Relaxed point defects in SrSn2O3 (Pcca)

Each is one defect in a periodic cell, named by the atoms that it adds and removes. Nearby atoms may have rearranged, and its site needn't be the most stable one. Unless it was free, the lattice is the bulk crystal's, which may come from another functional.

One interstitial H atom (HO24Sn16Sr8, charge -1), loosely relaxed in r2SCAN+rVV10:
49
Lattice="5.6861 9.6403 0 5.6861 -9.6403 0 5.6861 0 -9.8311" pbc="T T T"
O 8.985 1.641 -9.409
O 14.574 1.701 -9.382
O 10.957 -1.415 -9.347
O 10.983 8.21 -9.316
Sn 9.271 -2.637 -9.065
Sn 9.315 6.959 -8.961
Sn 10.596 2.846 -8.869
Sn 10.519 -6.768 -8.785
Sr 12.825 0.113 -8.597
Sr 7.157 0.169 -8.588
H 7.687 3.408 -7.559
O 8.488 -1.558 -7.425
O 14.19 -1.557 -7.363
O 5.588 1.579 -7.282
O 11.354 1.603 -7.319
Sr 10.008 -0.093 -6.15
Sn 6.712 2.964 -6.072
Sr 4.318 -0.083 -6.03
Sn 7.792 -2.857 -5.897
Sn 7.766 6.768 -5.868
Sn 12.152 2.717 -5.699
O 8.148 1.466 -5.483
O 8.116 -8.165 -5.408
O 6.102 -1.735 -5.384
O 11.787 -1.696 -5.364
O 8.935 -1.692 -4.499
O 10.958 1.464 -4.378
O 8.927 7.844 -4.441
Sn 9.26 2.693 -4.105
Sn 9.39 -7.054 -3.967
Sn 4.966 -2.904 -3.968
Sn 10.603 -2.843 -3.968
O 4.906 0.95 -3.85
Sr 7.106 -0.07 -3.729
Sr 12.868 -0.104 -3.683
O 8.473 1.587 -2.492
O 5.709 -1.67 -2.424
O 11.303 -1.544 -2.441
O 2.57 1.661 -2.395
Sr 4.328 0.17 -1.394
Sr 10.001 0.151 -1.209
Sn 7.746 2.866 -0.956
Sn 7.738 -6.726 -0.831
Sn 6.458 -2.71 -0.785
Sn 6.43 6.978 -0.847
O 2.412 -1.407 -0.564
O 8.146 -1.466 -0.484
O 6.097 1.704 -0.444
O 6.034 -7.857 -0.338

One interstitial H atom (HO24Sn16Sr8, atomic moments summing to 0.5 μB), loosely relaxed in r2SCAN+rVV10:
49
Lattice="5.6861 9.6403 0 5.6861 -9.6403 0 5.6861 0 -9.8311" pbc="T T T"
O 10.952 -1.719 -9.376
O 14.626 1.487 -9.384
O 10.929 7.949 -9.388
O 8.933 1.39 -9.301
Sn 10.668 -6.945 -9.062
Sn 9.226 6.826 -8.912
Sn 9.31 -2.906 -8.794
Sr 12.712 -0.039 -8.686
Sr 7.048 -0.157 -8.569
Sn 10.131 2.964 -8.469
O 14.197 -1.52 -7.387
O 5.721 1.585 -7.442
O 11.411 1.594 -7.429
O 8.583 -1.603 -7.293
Sr 4.234 0.111 -6.152
Sr 9.915 0.104 -6.123
Sn 6.473 2.86 -5.912
Sn 12.196 2.872 -5.91
Sn 7.763 6.951 -5.784
Sn 7.796 -2.673 -5.649
O 8.153 -7.951 -5.381
O 11.765 -1.471 -5.42
O 6.116 -1.419 -5.405
O 8.11 1.667 -5.366
O 5.293 1.722 -4.506
O 11.008 1.747 -4.521
O 8.93 8.175 -4.42
O 8.962 -1.424 -4.316
Sn 4.934 -2.706 -4.126
Sn 10.633 -2.706 -4.055
Sn 9.321 2.907 -4.077
Sn 9.31 -6.784 -3.978
Sr 12.746 0.119 -3.722
Sr 7.036 0.178 -3.587
O 5.686 -1.619 -2.491
O 11.476 -1.601 -2.467
O 8.719 1.669 -2.487
O 2.934 1.538 -2.447
Sr 9.924 -0.117 -1.279
Sr 4.111 -0.248 -1.224
Sn 6.434 -2.869 -0.96
O 6.256 1.271 -1.027
Sn 7.887 2.767 -0.906
Sn 6.41 6.733 -0.914
H 5.569 1.95 -0.834
Sn 2.142 2.65 -0.848
O 6.132 -8.22 -0.548
O 8.085 -1.652 -0.502
O 2.414 -1.802 -0.365

One interstitial H atom (HO48Sn32Sr16, charge +1), relaxed in r2SCAN+rVV10:
97
Lattice="0 9.6403 -9.8311 0 9.6403 9.8311 11.3721 9.6403 0" pbc="T T T"
Sr 1.407 9.632 -8.606
O 8.545 17.698 -7.353
O 11.367 20.87 -7.354
Sr 9.952 19.292 -6.106
Sn 0.754 12.433 -5.794
Sn 6.457 12.421 -5.838
Sn 7.781 16.506 -5.782
O 0.413 8.082 -5.381
O 2.438 11.226 -5.398
O 6.094 17.706 -5.406
O 8.116 20.873 -5.384
O 5.284 11.231 -4.457
O 3.255 8.07 -4.427
O 8.938 17.717 -4.395
O 10.975 20.887 -4.378
Sn 9.293 12.424 -4.053
Sn 3.623 12.457 -4.089
Sn 4.925 16.494 -4.043
Sn 10.621 16.503 -4.029
Sn 9.272 22.076 -4.025
Sr 1.446 9.648 -3.678
Sr 7.077 19.284 -3.699
O -0.001 8.063 -2.451
O 5.7 8.059 -2.47
O 8.539 11.23 -2.477
O 2.878 11.31 -2.456
O 5.681 17.67 -2.456
O 8.552 20.853 -2.445
H 11.304 21.392 -1.508
Sr 4.284 9.647 -1.248
Sr 9.946 9.634 -1.223
Sr 9.796 19.115 -1.236
Sr 4.238 19.25 -1.228
Sn 2.081 2.772 -0.892
Sn 0.761 6.85 -0.898
Sn 6.439 6.861 -0.892
Sn 7.788 12.422 -0.899
Sn 2.305 12.574 -0.907
Sn 6.382 16.436 -0.885
Sn 0.732 16.49 -0.893
Sn 7.742 22.036 -0.899
O 0.346 11.36 -0.715
O 0.403 1.57 -0.479
O 2.428 8.088 -0.519
O 8.118 8.052 -0.47
O 6.094 11.226 -0.476
O 2.411 17.68 -0.484
O 6.093 20.815 -0.503
O 8.076 17.602 -0.447
O 5.266 8.078 0.472
O 8.936 11.218 0.477
O 3.22 11.259 0.454
O 5.243 17.666 0.484
O 10.95 17.7 0.475
O 3.246 20.841 0.477
O 8.932 20.823 0.49
O 10.954 27.332 0.48
Sn 3.591 6.872 0.868
Sn 4.969 12.432 0.898
Sn 10.617 12.42 0.892
Sn 9.296 16.441 0.923
Sn 3.559 16.475 0.893
Sn 4.922 22.042 0.868
Sn 9.28 26.138 0.901
Sn 10.446 22.136 1.005
Sr 1.417 9.635 1.169
Sr 7.119 9.631 1.226
Sr 7.064 19.224 1.237
O 2.809 8.086 2.422
O 5.682 20.856 2.44
O 11.363 20.874 2.367
O 5.683 11.226 2.451
O 2.828 17.68 2.462
O 8.53 17.665 2.456
Sr 4.256 9.634 3.684
Sr 4.257 19.274 3.683
Sr 9.958 19.264 3.665
Sn 2.079 6.86 3.997
Sn 0.77 12.422 3.993
Sn 6.431 12.428 4.033
Sn 2.08 16.497 4.043
Sn 7.77 16.487 4.038
O 0.403 8.055 4.417
O 2.427 11.216 4.408
O 6.094 17.701 4.414
O 8.136 20.86 4.397
O 10.976 20.867 5.346
O 3.245 8.054 5.375
O 5.268 11.222 5.393
O 8.942 17.704 5.388
Sn 3.588 12.421 5.799
Sn 4.933 16.501 5.796
Sn 10.615 16.495 5.794
Sr 1.414 9.631 6.122
Sr 7.115 19.286 6.109
O 2.834 11.218 7.361
O 11.368 17.689 7.366

One interstitial Zn atom (O48Sn32Sr16Zn, charge +2), relaxed in r2SCAN+rVV10:
97
Lattice="0 9.6403 -9.8311 0 9.6403 9.8311 11.3721 9.6403 0" pbc="T T T"
O 0 11.189 -7.384
O 8.528 17.656 -7.392
Sr 9.929 19.258 -6.134
Sn 0.749 12.391 -5.808
Sn 6.457 12.405 -5.771
Sn 7.772 16.464 -5.82
O 0.42 8.038 -5.434
O 2.434 11.188 -5.428
O 6.09 17.677 -5.431
O 8.109 20.844 -5.394
O 3.249 17.647 -4.45
O 3.263 8.034 -4.412
O 5.28 11.202 -4.431
O 8.938 17.666 -4.45
O 10.952 20.84 -4.439
Sn 3.582 12.419 -4.064
Sn 4.953 16.432 -4.077
Sn 10.617 16.46 -4.076
Sn 9.296 12.402 -4.009
Sn 9.277 22.047 -4.024
Sr 1.414 9.622 -3.712
Sr 7.108 19.238 -3.706
O 0 8.014 -2.485
O 5.698 8.014 -2.464
O 2.817 11.244 -2.487
O 8.54 11.194 -2.451
O 5.718 17.596 -2.49
O 8.508 20.842 -2.447
Sr 4.308 9.718 -1.316
Sr 4.236 19.084 -1.269
Sr 9.946 19.241 -1.239
Sn 0.754 6.848 -0.941
Sn 6.426 6.829 -0.914
Sn 2.071 12.419 -0.892
Sn 7.794 12.406 -0.889
Sn 0.737 16.418 -0.907
Sn 6.476 16.398 -0.911
Sn 7.77 21.999 -0.872
O 0.441 1.551 -0.482
O 8.086 7.998 -0.505
O 2.441 8.11 -0.529
O 0.389 11.207 -0.48
O 6.117 11.208 -0.481
O 2.413 17.606 -0.458
O 8.143 17.62 -0.482
O 6.063 20.757 -0.473
Zn 3.545 4.606 0.186
O 11.001 17.65 0.445
O 5.271 8.073 0.467
O 3.259 11.189 0.455
O 8.971 11.188 0.488
O 5.286 17.602 0.452
O 3.257 20.643 0.53
O 8.916 20.798 0.484
O 10.931 27.265 0.463
Sn 3.575 7.066 0.813
Sn 4.929 12.403 0.892
Sn 10.613 12.399 0.914
Sn 3.61 16.398 0.902
Sn 9.327 16.429 0.883
Sn 4.941 21.794 0.891
Sn 10.585 22.041 0.892
Sn 9.259 26.073 0.885
Sr 7.127 9.638 1.228
Sr 1.394 9.679 1.212
Sr 7.13 19.141 1.228
Sr 1.366 19.113 1.298
O 2.86 8.023 2.42
O 5.686 11.201 2.466
O 2.876 17.604 2.477
O 8.584 17.621 2.459
O 5.714 20.808 2.458
O 11.365 20.865 2.47
Sr 4.267 9.637 3.713
Sr 4.259 19.223 3.713
Sr 9.952 19.259 3.702
Sn 2.086 6.808 4.032
Sn 0.748 12.422 4.044
Sn 6.434 12.407 4.035
Sn 7.797 16.444 4.036
Sn 2.099 16.441 4.06
O 0.435 8.027 4.41
O 6.115 17.665 4.419
O 8.121 20.846 4.44
O 2.445 11.227 4.471
O 5.26 11.196 5.424
O 8.956 17.665 5.402
O 10.969 20.837 5.41
Sn 3.61 12.414 5.827
Sn 4.941 16.46 5.781
Sn 10.628 16.456 5.793
Sr 1.407 9.605 6.12
Sr 7.131 19.244 6.125
O 0.009 8.012 7.363
O 2.83 11.196 7.426
Sr 9.938 19.217 8.601
Sn 2.139 12.21 9.034

One interstitial Zn atom (O48Sn32Sr16Zn), relaxed in r2SCAN+rVV10:
97
Lattice="0 9.6403 -9.8311 0 9.6403 9.8311 11.3721 9.6403 0" pbc="T T T"
Sr 1.407 9.651 -8.602
O 8.53 17.688 -7.367
O 11.34 20.879 -7.37
Sr 4.263 9.638 -6.141
Sr 9.944 19.279 -6.129
Sn 0.75 12.434 -5.811
Sn 6.438 12.427 -5.803
Sn 7.774 16.497 -5.792
O 0.406 8.059 -5.394
O 2.425 11.22 -5.42
O 6.098 17.706 -5.396
O 8.114 20.86 -5.394
O 3.251 8.067 -4.435
O 5.271 11.22 -4.436
O 8.941 17.7 -4.417
O 10.957 20.853 -4.426
Sn 3.589 12.427 -4.046
Sn 9.284 12.425 -4.034
Sn 4.925 16.501 -4.031
Sn 10.618 16.488 -4.023
Sn 9.285 22.064 -4.028
Sr 1.414 9.64 -3.697
Sr 7.107 19.282 -3.689
O 5.688 8.059 -2.467
O 2.837 11.232 -2.471
O 8.525 11.228 -2.466
O 5.686 17.692 -2.455
O 8.525 20.874 -2.451
O 0.014 8.028 -2.442
Sr 4.265 9.646 -1.234
Sr 9.95 9.643 -1.231
Sr 4.261 19.29 -1.232
Sr 9.95 19.275 -1.23
Sn 2.069 2.794 -0.86
Sn 0.773 6.848 -0.856
Sn 6.457 6.868 -0.898
Sn 2.082 12.42 -0.892
Sn 7.761 12.419 -0.894
Sn 0.758 16.505 -0.892
Sn 6.438 16.498 -0.882
Sn 7.771 22.066 -0.876
O 0.391 1.61 -0.469
O 2.449 8.04 -0.473
O 8.133 8.069 -0.486
O 0.411 11.205 -0.485
O 6.082 11.219 -0.487
O 2.428 17.719 -0.486
O 8.123 17.695 -0.478
O 6.086 20.87 -0.475
O 5.303 8.095 0.469
O 3.247 11.216 0.477
O 8.911 11.192 0.471
O 5.272 17.711 0.481
O 10.968 17.708 0.479
O 8.939 20.85 0.485
O 3.243 20.852 0.475
O 10.966 27.349 0.479
Sn 3.645 6.865 0.882
Sn 4.923 12.423 0.886
Sn 10.57 12.423 0.893
Sn 3.592 16.507 0.88
Sn 9.294 16.498 0.893
Sn 4.911 22.065 0.896
Sn 10.619 22.055 0.881
Sn 9.289 26.143 0.886
Sr 1.434 9.634 1.229
Sr 7.107 9.643 1.23
Sr 7.104 19.281 1.222
Zn 1.458 4.798 1.428
O 2.871 8.038 2.457
O 0.007 11.224 2.456
O 5.68 11.235 2.462
O 2.833 17.698 2.455
O 8.529 17.691 2.456
O 5.68 20.87 2.457
Sr 4.268 9.642 3.699
Sr 9.948 19.284 3.688
Sn 2.087 6.847 4.021
Sn 0.755 12.424 4.029
Sn 6.436 12.425 4.038
Sn 2.085 16.498 4.03
Sn 7.774 16.495 4.03
O 0.412 8.06 4.411
O 2.434 11.222 4.434
O 6.094 17.7 4.425
O 8.117 20.862 4.424
O 3.252 8.07 5.401
O 5.272 11.217 5.412
O 8.941 17.703 5.394
O 10.96 20.855 5.395
Sn 3.595 12.432 5.805
Sn 4.927 16.499 5.8
Sn 10.621 16.496 5.79
Sr 1.424 9.642 6.131
Sr 7.107 19.282 6.126
O 0.002 8.054 7.362
O 2.825 11.252 7.384

One interstitial Zn atom (O48Sn32Sr16Zn, charge -1, atomic moments summing to 0.4 μB), relaxed in r2SCAN+rVV10:
97
Lattice="0 9.6403 -9.8311 0 9.6403 9.8311 11.3721 9.6403 0" pbc="T T T"
Sr 1.416 9.662 -8.617
O 8.532 17.688 -7.362
O 11.339 20.854 -7.369
Sr 9.947 19.279 -6.117
Sn 0.775 12.451 -5.859
Sn 6.44 12.433 -5.811
Sn 7.776 16.496 -5.782
O 0.405 8.053 -5.386
O 2.433 11.217 -5.414
O 6.103 17.709 -5.393
O 8.115 20.855 -5.39
O 3.253 8.07 -4.441
O 5.278 11.217 -4.45
O 8.94 17.698 -4.405
O 10.97 20.869 -4.435
Sn 3.596 12.422 -4.043
Sn 9.285 12.424 -4.043
Sn 4.909 16.49 -4.045
Sn 10.622 16.488 -3.993
Sn 9.301 22.078 -4.041
Sr 1.412 9.648 -3.699
Sr 7.106 19.284 -3.672
O 5.691 8.061 -2.468
O 2.841 11.225 -2.464
O 8.525 11.235 -2.47
O 5.679 17.676 -2.459
O 8.533 20.886 -2.46
O 0.019 8.042 -2.435
Sr 4.257 9.627 -1.22
Sr 9.959 9.659 -1.227
Sr 4.262 19.291 -1.244
Sr 9.949 19.283 -1.236
Sn 6.453 6.864 -0.895
Sn 2.087 12.422 -0.896
Sn 7.767 12.422 -0.885
Sn 0.752 16.501 -0.893
Sn 6.437 16.5 -0.883
Sn 7.768 22.069 -0.887
Sn 2.089 2.832 -0.829
Sn 0.742 6.827 -0.816
O 0.399 1.626 -0.473
O 2.441 8.017 -0.464
O 8.134 8.069 -0.482
O 0.414 11.214 -0.488
O 6.081 11.219 -0.481
O 2.427 17.712 -0.495
O 8.11 17.712 -0.496
O 6.099 20.851 -0.496
O 5.301 8.077 0.469
O 3.246 11.219 0.478
O 8.918 11.2 0.47
O 5.266 17.714 0.487
O 10.946 17.75 0.484
O 3.264 20.832 0.471
O 8.942 20.861 0.485
O 10.966 27.352 0.478
Sn 3.628 6.838 0.913
Sn 4.924 12.424 0.891
Sn 10.59 12.443 0.915
Sn 3.588 16.51 0.877
Sn 9.304 16.494 0.874
Sn 4.912 22.072 0.878
Sn 10.623 22.059 0.88
Sn 9.29 26.145 0.889
Sr 1.431 9.625 1.227
Sr 7.107 9.641 1.23
Sr 7.106 19.281 1.213
Zn 1.383 4.849 1.638
O 8.519 17.675 2.447
O 5.691 20.882 2.448
O 2.886 8.064 2.462
O 0.009 11.227 2.453
O 5.68 11.234 2.466
O 2.826 17.696 2.452
Sr 4.268 9.644 3.717
Sr 4.263 19.283 3.674
Sr 9.954 19.27 3.672
Sn 2.066 6.827 3.971
Sn 0.756 12.421 4.031
Sn 6.441 12.427 4.042
Sn 2.083 16.5 4.03
Sn 7.772 16.483 4.023
O 0.414 8.069 4.418
O 2.434 11.226 4.439
O 6.093 17.701 4.419
O 8.121 20.861 4.414
O 3.248 8.067 5.399
O 5.278 11.224 5.425
O 8.94 17.698 5.381
O 10.957 20.848 5.391
Sn 3.594 12.438 5.824
Sn 4.929 16.5 5.798
Sn 10.625 16.494 5.782
Sr 1.431 9.636 6.135
Sr 7.111 19.281 6.122
O 0 8.051 7.366
O 2.824 11.252 7.388

One interstitial Zn atom (O48Sn32Sr16Zn, charge +1, atomic moments summing to 0.6 μB), loosely relaxed in r2SCAN+rVV10:
97
Lattice="0 9.6403 -9.8311 0 9.6403 9.8311 11.3721 9.6403 0" pbc="T T T"
O 8.531 17.695 -7.371
O 11.359 20.886 -7.389
Sr 4.266 9.636 -6.129
Sr 9.943 19.289 -6.133
Sn 0.759 12.44 -5.807
Sn 6.442 12.427 -5.791
Sn 7.777 16.498 -5.802
O 0.406 8.057 -5.391
O 2.424 11.221 -5.412
O 6.099 17.7 -5.402
O 3.249 8.067 -4.416
O 5.272 11.222 -4.423
O 8.949 17.702 -4.424
O 10.961 20.871 -4.438
Sn 3.592 12.43 -4.037
Sn 9.286 12.423 -4.02
Sn 4.937 16.484 -4.036
Sn 10.612 16.483 -4.042
Sn 9.277 22.079 -4.035
Sr 1.422 9.653 -3.699
Sr 7.108 19.281 -3.697
O 2.837 11.24 -2.461
O 5.701 17.675 -2.461
O 8.513 20.889 -2.46
O 0.004 8.038 -2.44
O 5.687 8.052 -2.446
O 8.527 11.232 -2.446
Sr 4.279 9.671 -1.237
Sr 4.277 19.244 -1.226
Sr 9.937 19.32 -1.225
Sn 2.103 2.679 -0.856
Sn 6.436 6.844 -0.889
Sn 0.737 6.963 -0.855
Sn 2.084 12.442 -0.89
Sn 7.779 12.439 -0.888
Sn 0.758 16.481 -0.89
Sn 6.458 16.485 -0.886
Sn 7.756 22.078 -0.885
O 0.412 1.551 -0.488
O 2.427 8.094 -0.491
O 8.102 8.058 -0.476
O 0.41 11.23 -0.471
O 6.111 11.226 -0.477
O 2.431 17.694 -0.472
O 8.133 17.702 -0.473
O 6.08 20.863 -0.472
O 5.25 8.04 0.496
O 3.26 11.231 0.478
O 8.962 11.242 0.497
O 5.285 17.69 0.478
O 10.965 17.746 0.48
O 3.248 20.817 0.479
O 8.929 20.872 0.479
O 10.955 27.331 0.478
Zn 1.423 4.82 0.618
Sn 3.565 6.879 0.866
Sn 4.936 12.436 0.893
Sn 10.647 12.403 0.871
Sn 3.608 16.482 0.891
Sn 9.287 16.512 0.9
Sn 4.925 22.051 0.901
Sn 10.606 22.081 0.893
Sn 9.278 26.127 0.893
Sr 7.107 9.641 1.23
Sr 7.106 19.281 1.229
Sr 1.435 9.697 1.257
Sr 1.408 19.226 1.257
O 2.854 8.034 2.44
O 5.682 11.226 2.46
O 2.852 17.67 2.472
O 8.531 17.689 2.463
O 5.681 20.872 2.463
O 11.361 20.891 2.473
Sr 4.271 9.631 3.697
Sr 9.949 19.284 3.701
Sn 2.082 6.84 4.023
Sn 6.437 12.424 4.028
Sn 2.095 16.487 4.05
Sn 7.772 16.493 4.041
Sn 0.747 12.435 4.05
O 0.417 8.059 4.42
O 2.437 11.225 4.439
O 8.115 11.223 4.43
O 6.095 17.698 4.441
O 8.119 20.862 4.439
O 3.252 8.049 5.392
O 5.265 11.218 5.407
O 8.941 17.699 5.408
O 10.964 20.854 5.414
Sn 3.602 12.438 5.789
Sn 4.928 16.498 5.814
Sn 10.621 16.49 5.797
Sr 1.42 9.627 6.13
Sr 7.108 19.281 6.139
O 0.004 8.043 7.372
O 2.836 11.243 7.39
Sr 9.935 19.253 8.595

One interstitial Na atom (NaO48Sn32Sr16, charge +1), loosely relaxed in r2SCAN+rVV10:
97
Lattice="0 9.6403 -9.8311 0 9.6403 9.8311 11.3721 9.6403 0" pbc="T T T"
O 8.509 17.695 -7.375
O 11.345 20.829 -7.362
Sr 9.942 19.238 -6.116
Sn 0.726 12.343 -5.766
Sn 6.435 12.419 -5.78
Sn 7.756 16.487 -5.807
O 0.405 8.034 -5.372
O 2.42 11.17 -5.415
O 6.083 17.7 -5.392
O 8.125 20.857 -5.394
O 3.26 8.039 -4.43
O 5.266 11.201 -4.417
O 8.925 17.678 -4.421
O 10.961 20.838 -4.408
Sn 3.586 12.415 -4.065
Sn 9.283 12.433 -4.041
Sn 4.922 16.496 -4.025
Sn 10.603 16.474 -4.003
Sn 9.27 22.067 -4.025
Sr 1.445 9.595 -3.668
Sr 7.102 19.277 -3.688
O 5.69 8.064 -2.457
O 8.527 11.246 -2.463
O 2.827 11.26 -2.481
O 5.653 17.71 -2.454
O 8.505 20.888 -2.452
O 11.356 17.686 -2.433
Sr 4.304 9.724 -1.261
Sr 9.944 9.642 -1.237
Sr 4.26 19.295 -1.193
Sr 9.952 19.319 -1.218
Sn 2.063 2.768 -0.918
Sn 0.761 6.907 -0.851
Sn 6.438 6.881 -0.886
Sn 2.083 12.483 -0.918
Sn 7.789 12.467 -0.908
Sn 0.754 16.502 -0.89
Sn 6.439 16.518 -0.883
Sn 7.768 22.096 -0.883
O 0.405 1.566 -0.493
O 8.11 8.084 -0.49
O 2.443 8.15 -0.522
O 0.403 11.282 -0.495
O 6.116 11.274 -0.485
O 2.431 17.715 -0.482
O 8.118 17.732 -0.485
O 6.071 20.906 -0.451
O 3.264 11.286 0.449
O 5.278 8.131 0.474
O 8.955 11.261 0.476
O 5.275 17.721 0.495
O 10.971 17.753 0.5
O 3.213 20.911 0.521
O 8.93 20.897 0.482
O 10.951 27.346 0.478
Sn 3.598 6.998 0.846
Sn 10.632 12.405 0.895
Sn 4.943 12.477 0.887
Sn 3.6 16.495 0.882
Sn 9.291 16.526 0.877
Sn 4.937 22.066 0.918
Sn 10.605 22.115 0.888
Sn 9.271 26.144 0.882
Sr 1.429 9.736 1.202
Sr 7.128 9.686 1.22
Sr 1.407 19.256 1.236
Sr 7.116 19.296 1.233
Na 2.201 4.427 1.847
O 2.848 8.157 2.427
O 5.691 11.261 2.454
O 2.834 17.675 2.46
O 8.531 17.7 2.455
O 5.676 20.87 2.469
O 11.363 20.916 2.458
Sr 4.28 9.678 3.702
Sr 4.276 19.246 3.693
Sr 9.958 19.295 3.678
Sn 2.084 6.929 3.961
Sn 6.455 12.441 4.031
Sn 0.752 12.452 4.04
Sn 2.086 16.475 4.035
Sn 7.79 16.492 4.025
O 0.416 8.075 4.414
O 2.439 11.246 4.435
O 6.108 17.686 4.435
O 8.116 20.858 4.424
O 3.23 8.038 5.357
O 5.281 11.241 5.406
O 8.958 17.701 5.396
O 10.964 20.866 5.4
Sn 3.605 12.447 5.799
Sn 4.944 16.487 5.812
Sn 10.631 16.499 5.795
Sr 1.42 9.65 6.124
Sr 7.125 19.273 6.128
O 0.003 8.058 7.364
O 2.837 11.236 7.379

One interstitial Na atom (NaO48Sn32Sr16, charge -1), relaxed in r2SCAN+rVV10:
97
Lattice="0 9.6403 -9.8311 0 9.6403 9.8311 11.3721 9.6403 0" pbc="T T T"
O 8.514 17.663 -7.366
O 11.308 20.788 -7.359
Sr 9.93 19.227 -6.096
Sn 0.707 12.35 -5.79
Sn 6.433 12.429 -5.832
Sn 7.748 16.47 -5.796
O 0.403 8.025 -5.369
O 2.39 11.141 -5.386
O 6.084 17.702 -5.396
O 8.113 20.838 -5.383
O 3.248 8.047 -4.435
O 5.258 11.23 -4.449
O 8.921 17.653 -4.405
O 10.951 20.789 -4.387
Sn 3.557 12.43 -4.093
Sn 9.277 12.427 -4.041
Sn 10.608 16.448 -4.011
Sn 4.917 16.477 -4.039
Sn 9.289 22.058 -4.021
Sr 7.102 19.269 -3.677
Sr 1.425 9.602 -3.65
O 5.677 8.081 -2.471
O 8.522 11.231 -2.47
O 2.836 11.257 -2.477
O 5.687 17.653 -2.46
O 11.353 17.642 -2.435
O 8.51 20.869 -2.444
Sr 9.947 9.645 -1.227
Sr 4.288 9.697 -1.245
Sr 4.258 19.26 -1.241
Sr 9.947 19.277 -1.229
Sn 2.079 2.774 -0.874
Sn 0.784 6.849 -0.855
Sn 6.464 6.864 -0.928
Sn 2.072 12.442 -0.905
Sn 7.786 12.44 -0.897
Sn 0.751 16.481 -0.913
Sn 6.441 16.467 -0.881
Sn 7.746 22.069 -0.867
O 0.395 1.579 -0.483
O 2.444 8.117 -0.512
O 8.124 8.086 -0.475
O 0.405 11.213 -0.5
O 6.103 11.247 -0.475
O 2.429 17.686 -0.489
O 8.125 17.672 -0.491
O 6.077 20.824 -0.49
O 5.301 8.123 0.471
O 3.255 11.25 0.471
O 8.936 11.225 0.465
O 5.271 17.681 0.476
O 10.976 17.724 0.49
O 3.255 20.796 0.462
O 8.936 20.844 0.485
O 10.958 27.317 0.473
Sn 3.641 6.931 0.821
Sn 4.935 12.447 0.893
Sn 10.614 12.418 0.925
Sn 3.587 16.483 0.881
Sn 9.313 16.488 0.885
Sn 4.924 22.025 0.903
Sn 10.604 22.067 0.872
Sn 9.271 26.12 0.872
Sr 1.429 9.664 1.219
Sr 7.125 9.657 1.231
Sr 1.405 19.258 1.214
Sr 7.111 19.251 1.206
Na 2.333 4.399 1.962
O 2.856 8.065 2.441
O 0.003 11.246 2.451
O 5.681 11.243 2.461
O 2.828 17.673 2.456
O 8.532 17.668 2.452
O 5.705 20.822 2.452
Sr 4.271 9.642 3.69
Sr 4.254 19.259 3.693
Sr 9.945 19.282 3.671
Sn 2.06 6.879 4.029
Sn 0.753 12.434 4.029
Sn 6.45 12.422 4.045
Sn 2.085 16.476 4.036
Sn 7.777 16.477 4.039
O 0.396 8.083 4.415
O 2.432 11.226 4.427
O 6.088 17.677 4.425
O 8.116 20.861 4.422
O 3.242 8.058 5.385
O 5.276 11.198 5.412
O 8.934 17.723 5.383
O 10.956 20.858 5.386
Sn 3.607 12.427 5.803
Sn 4.925 16.485 5.821
Sn 10.597 16.493 5.818
Sr 1.412 9.652 6.128
Sr 7.099 19.29 6.11
O 0.004 8.066 7.367
O 2.835 11.23 7.375

One interstitial Na atom (NaO48Sn32Sr16, atomic moments summing to 0.4 μB), relaxed in r2SCAN+rVV10:
97
Lattice="0 9.6403 -9.8311 0 9.6403 9.8311 11.3721 9.6403 0" pbc="T T T"
O 8.51 17.685 -7.371
O 11.32 20.81 -7.358
Sr 9.94 19.23 -6.1
Sn 0.713 12.343 -5.775
Sn 6.429 12.419 -5.797
Sn 7.752 16.482 -5.804
O 0.405 8.023 -5.366
O 2.402 11.151 -5.4
O 6.081 17.694 -5.391
O 8.119 20.845 -5.39
O 3.253 8.037 -4.433
O 5.262 11.209 -4.424
O 8.92 17.663 -4.413
O 10.953 20.808 -4.393
Sn 3.569 12.416 -4.076
Sn 9.279 12.424 -4.042
Sn 4.915 16.489 -4.028
Sn 10.601 16.461 -4.006
Sn 9.28 22.059 -4.022
Sr 1.431 9.592 -3.659
Sr 7.105 19.271 -3.687
O 5.681 8.069 -2.463
O 8.522 11.238 -2.467
O 2.83 11.253 -2.478
O 5.668 17.684 -2.455
O 11.349 17.663 -2.431
O 8.501 20.879 -2.446
Sr 4.298 9.709 -1.252
Sr 9.948 9.649 -1.236
Sr 4.261 19.285 -1.22
Sr 9.949 19.303 -1.227
Sn 2.067 2.768 -0.904
Sn 0.768 6.885 -0.851
Sn 6.459 6.876 -0.906
Sn 2.079 12.457 -0.909
Sn 7.785 12.456 -0.906
Sn 0.751 16.506 -0.893
Sn 6.436 16.504 -0.873
Sn 7.754 22.087 -0.872
O 0.395 1.58 -0.485
O 2.443 8.133 -0.514
O 8.122 8.092 -0.486
O 0.405 11.246 -0.492
O 6.109 11.26 -0.482
O 2.428 17.715 -0.488
O 8.12 17.711 -0.483
O 6.074 20.87 -0.466
O 5.293 8.125 0.471
O 8.941 11.245 0.467
O 3.261 11.262 0.461
O 5.271 17.714 0.493
O 10.971 17.742 0.498
O 3.238 20.852 0.479
O 8.932 20.873 0.485
O 10.957 27.349 0.481
Sn 3.623 6.968 0.836
Sn 10.617 12.412 0.915
Sn 4.938 12.459 0.887
Sn 3.588 16.504 0.878
Sn 9.295 16.514 0.885
Sn 4.924 22.05 0.911
Sn 10.606 22.088 0.882
Sn 9.275 26.144 0.874
Sr 1.432 9.701 1.211
Sr 7.126 9.673 1.22
Sr 1.41 19.269 1.227
Sr 7.112 19.284 1.225
Na 2.205 4.428 1.873
O 2.854 8.107 2.44
O 5.689 11.25 2.456
O 2.826 17.681 2.46
O 8.527 17.69 2.457
O 5.683 20.851 2.463
O 11.367 20.895 2.457
Sr 4.287 9.656 3.693
Sr 4.267 19.249 3.7
Sr 9.949 19.288 3.68
Sn 2.074 6.903 4.001
Sn 0.752 12.433 4.039
Sn 6.454 12.432 4.039
Sn 2.084 16.47 4.033
Sn 7.781 16.485 4.034
O 0.406 8.076 4.419
O 2.435 11.22 4.423
O 6.096 17.68 4.435
O 8.112 20.854 4.424
O 3.236 8.054 5.37
O 5.28 11.216 5.405
O 8.945 17.709 5.388
O 10.959 20.857 5.397
Sn 3.605 12.433 5.788
Sn 4.933 16.479 5.818
Sn 10.612 16.494 5.81
Sr 1.416 9.649 6.134
Sr 7.115 19.275 6.125
O 0.002 8.064 7.366
O 2.837 11.236 7.37
